Relaxed structures: Fm-3m NaBr(100) on C2/m As2Te3(100)

5 cells of NaBr(100) on 2 of As2Te3(100), with [011] along [010]; the film is strained by −3.4% and −3.7% in the plane and +1.5% along its normal. The learned potential PET-MAD placed the film on the substrate, for up to three pairs of terminations. DFT then relaxed up to 6 Å on each side of the interface, with the rest of the substrate held and the rest of the film rigid, and the same atoms of each slab alone.

The interface (32 As, 35 Br, 35 Na and 48 Te atoms), relaxed in r2SCAN+rVV10:
150
Lattice="4.0217 0 0 0 20.045 0 0 0 64" pbc="T T F"
Te 2.009 5.13 7.397
Te 2.009 15.152 7.397
As 4.021 6.503 8.597
As 4.021 16.526 8.597
Te 4.013 1.828 8.811
Te 4.013 11.85 8.811
As 2.002 3.485 9.937
As 2.002 13.507 9.937
Te 2.004 8.779 10.244
Te 2.004 18.802 10.244
Te 4.019 5.363 10.961
Te 4.019 15.385 10.961
As 4.012 0.605 11.272
As 4.012 10.628 11.272
Te 2.004 2.265 12.392
Te 2.004 12.288 12.392
As 2.011 7.554 12.567
As 2.011 17.576 12.567
Te 0 8.959 13.774
Te 0 18.982 13.774
Te 0 4.615 14.766
Te 0 14.637 14.766
As 2.011 6.02 15.973
As 2.011 16.042 15.973
Te 2.011 1.298 16.149
Te 2.011 11.32 16.149
As 0 2.949 17.258
As 0 12.971 17.258
Te 0 8.182 17.527
Te 0 18.204 17.527
Te 2.011 4.8 18.315
Te 2.011 14.823 18.315
As 2.011 0.011 18.585
As 2.011 10.034 18.585
Te 0 1.662 19.694
Te 0 11.685 19.694
As 0 6.962 19.87
As 0 16.985 19.87
Te 2.011 8.367 21.077
Te 2.011 18.39 21.077
Te 2.011 4.023 22.069
Te 2.011 14.046 22.069
As 0 5.428 23.276
As 0 15.45 23.276
Te 0 0.706 23.451
Te 0 10.728 23.451
As 2.011 2.357 24.56
As 2.011 12.379 24.56
Te 2.011 7.59 24.83
Te 2.011 17.612 24.83
Te 0 4.208 25.618
Te 0 14.231 25.618
As 0 9.442 25.888
As 0 19.464 25.888
Te 2.011 1.07 26.997
Te 2.011 11.093 26.997
As 2.011 6.37 27.172
As 2.011 16.393 27.172
Te 0 7.775 28.38
Te 0 17.798 28.38
Te 0 3.431 29.371
Te 0 13.454 29.371
As 2.011 4.831 30.58
As 2.011 14.843 30.596
Te 2.014 0.159 30.689
Te 2.013 10.155 30.763
As 0.003 1.783 31.835
As 0.002 11.803 31.894
Te 0.002 7.028 32.097
Te 0.003 17.073 32.131
Te 2.013 3.586 32.9
Te 2.012 13.63 32.934
As 2.014 18.949 33.134
As 2.013 8.87 33.161
Te 0.003 0.519 34.292
Te 0.002 10.507 34.313
As 0.002 5.796 34.419
As 0.003 15.957 34.503
Te 2.013 7.148 35.638
Te 2.013 17.406 35.606
Br 0.002 3.756 38.412
Br 0.002 11.771 38.484
Br 0.002 19.756 38.513
Na 2.013 1.738 38.571
Na 2.013 5.752 38.684
Br 0.002 7.796 38.732
Na 2.013 9.788 38.69
Na 2.013 13.756 38.688
Br 0.002 15.743 38.659
Na 2.013 17.758 38.82
Na 0.001 3.747 41.522
Br 2.012 1.75 41.558
Br 2.012 5.739 41.622
Na 0.001 7.762 41.65
Br 2.012 9.777 41.638
Na 0.001 11.765 41.565
Br 2.012 13.76 41.628
Na 0.001 15.763 41.626
Na 0.001 19.799 41.565
Br 2.012 17.788 41.672
Na 2.012 1.745 44.606
Br 0.001 3.75 44.606
Na 2.012 5.754 44.606
Br 0.001 7.759 44.606
Na 2.012 9.763 44.606
Br 0.001 11.768 44.606
Na 2.012 13.772 44.606
Br 0.001 15.777 44.606
Na 2.012 17.781 44.606
Br 0.001 19.786 44.606
Br 2.012 1.745 47.594
Na 0.001 3.75 47.594
Br 2.012 5.754 47.594
Na 0.001 7.759 47.594
Br 2.012 9.763 47.594
Na 0.001 11.768 47.594
Br 2.012 13.772 47.594
Na 0.001 15.777 47.594
Br 2.012 17.781 47.594
Na 0.001 19.786 47.594
Na 2.012 1.745 50.583
Br 0.001 3.75 50.583
Na 2.012 5.754 50.583
Br 0.001 7.759 50.583
Na 2.012 9.763 50.583
Br 0.001 11.768 50.583
Na 2.012 13.772 50.583
Br 0.001 15.777 50.583
Na 2.012 17.781 50.583
Br 0.001 19.786 50.583
Br 2.016 1.744 53.551
Na 0.007 3.751 53.593
Br 2.016 5.753 53.551
Na 0.007 7.76 53.593
Br 2.016 9.762 53.551
Na 0.007 11.769 53.593
Br 2.016 13.771 53.551
Na 0.007 15.778 53.593
Br 2.016 17.78 53.551
Na 0.007 19.787 53.593
Na 2.016 1.743 56.483
Na 2.016 5.752 56.483
Na 2.016 9.761 56.483
Na 2.016 13.77 56.483
Na 2.016 17.779 56.483
Br 0.004 3.746 56.638
Br 0.004 7.755 56.638
Br 0.004 11.764 56.638
Br 0.004 15.773 56.638
Br 0.004 19.782 56.638

The strained slab of Fm-3m NaBr(100) alone (35 Br and 35 Na atoms), relaxed in r2SCAN+rVV10:
70
Lattice="4.0217 0 0 0 20.045 0 0 0 32" pbc="T T F"
Br 0.005 3.753 6.961
Br 0.003 7.762 6.96
Br 0.003 11.77 6.965
Br 0.004 15.782 6.963
Br 0.004 19.788 6.962
Na 2.015 1.749 7.122
Na 2.015 5.76 7.122
Na 2.016 9.769 7.122
Na 2.014 13.776 7.121
Na 2.015 17.787 7.12
Br 2.01 1.75 10.044
Na 4.02 3.756 9.989
Br 2.011 5.758 10.042
Na 4.021 7.765 9.988
Br 2.01 9.769 10.043
Na 0 11.774 9.999
Br 2.012 13.776 10.041
Na 0 15.782 9.988
Br 2.01 17.785 10.041
Na 0.001 19.791 9.995
Na 2.01 1.753 13.008
Br 4.021 3.758 13.008
Na 2.01 5.762 13.008
Br 4.021 7.767 13.008
Na 2.01 9.771 13.008
Br 4.021 11.776 13.008
Na 2.01 13.78 13.008
Br 4.021 15.785 13.008
Na 2.01 17.789 13.008
Br 4.021 19.794 13.008
Br 2.01 1.753 15.997
Na 4.021 3.758 15.997
Br 2.01 5.762 15.997
Na 4.021 7.767 15.997
Br 2.01 9.771 15.997
Na 4.021 11.776 15.997
Br 2.01 13.78 15.997
Na 4.021 15.785 15.997
Br 2.01 17.789 15.997
Na 4.021 19.794 15.997
Na 2.01 1.753 18.985
Br 4.021 3.758 18.985
Na 2.01 5.762 18.985
Br 4.021 7.767 18.985
Na 2.01 9.771 18.985
Br 4.021 11.776 18.985
Na 2.01 13.78 18.985
Br 4.021 15.785 18.985
Na 2.01 17.789 18.985
Br 4.021 19.794 18.985
Br 2.014 1.752 21.953
Na 0.005 3.759 21.995
Br 2.014 5.761 21.953
Na 0.005 7.768 21.995
Br 2.014 9.77 21.953
Na 0.005 11.777 21.995
Br 2.014 13.779 21.953
Na 0.005 15.786 21.995
Br 2.014 17.788 21.953
Na 0.005 19.795 21.995
Na 2.014 1.751 24.885
Na 2.014 5.76 24.885
Na 2.014 9.769 24.885
Na 2.014 13.778 24.885
Na 2.014 17.787 24.885
Br 0.003 3.754 25.04
Br 0.003 7.763 25.04
Br 0.003 11.772 25.04
Br 0.003 15.781 25.04
Br 0.003 19.79 25.04
